Relaxed point defects in ThN (P4/nmm)

Each is one defect in a periodic cell, named by the atoms that it adds and removes. Nearby atoms may have rearranged, and its site needn't be the most stable one. Unless it was free, the lattice is the bulk crystal's, which may come from another functional.

One N vacancy (N23Th24, net moment 8.4 μB), relaxed in r2SCAN:
47
Lattice="-8.3201 4.16 5.8488 -12.4801 -4.16 0 -4.16 -4.16 11.6976" pbc="T T T"
Th -11.54 -3.116 1.135
Th -17.667 -1.128 4.724
Th -13.529 -1.048 4.744
Th -13.531 -5.204 4.756
Th -5.21 -1.052 4.759
Th -9.357 -1.047 4.753
N -17.675 -3.111 5.847
N -19.711 -0.99 5.838
N -11.445 -1.037 5.848
N -9.356 1.051 5.837
N -15.608 -5.199 5.877
N -13.531 -3.108 5.85
N -9.363 -3.125 5.857
N -15.641 -1.002 5.879
N -7.279 -1.03 5.881
N -13.534 1.041 5.853
Th -15.601 -3.124 6.976
Th -11.454 -3.121 6.952
Th -7.289 -3.134 6.956
Th -15.515 1.045 6.996
Th -11.432 1.035 6.951
Th -7.285 1.048 6.956
Th -17.696 -5.183 10.598
Th -9.364 -5.208 10.594
Th -13.519 -5.114 10.571
Th -17.684 -1.058 10.606
Th -13.523 -1.044 10.611
Th -9.377 -1.038 10.616
N -15.574 -5.252 11.692
N -11.49 -5.246 11.696
N -17.681 -3.135 11.729
N -13.527 -3.136 11.718
N -9.379 -3.144 11.703
N -5.201 -3.125 11.686
N -15.607 -1.058 11.714
N -11.448 -1.053 11.737
N -19.77 -1.047 11.695
N -7.29 -1.049 11.707
N -13.524 1.033 11.72
N -9.377 1.034 11.718
Th -19.779 -3.124 12.815
Th -15.606 -3.132 12.818
Th -11.438 -3.137 12.825
Th -7.292 -3.128 12.806
Th -11.445 1.038 12.827
Th -13.531 -1.046 16.438
N -15.604 -1.042 17.534
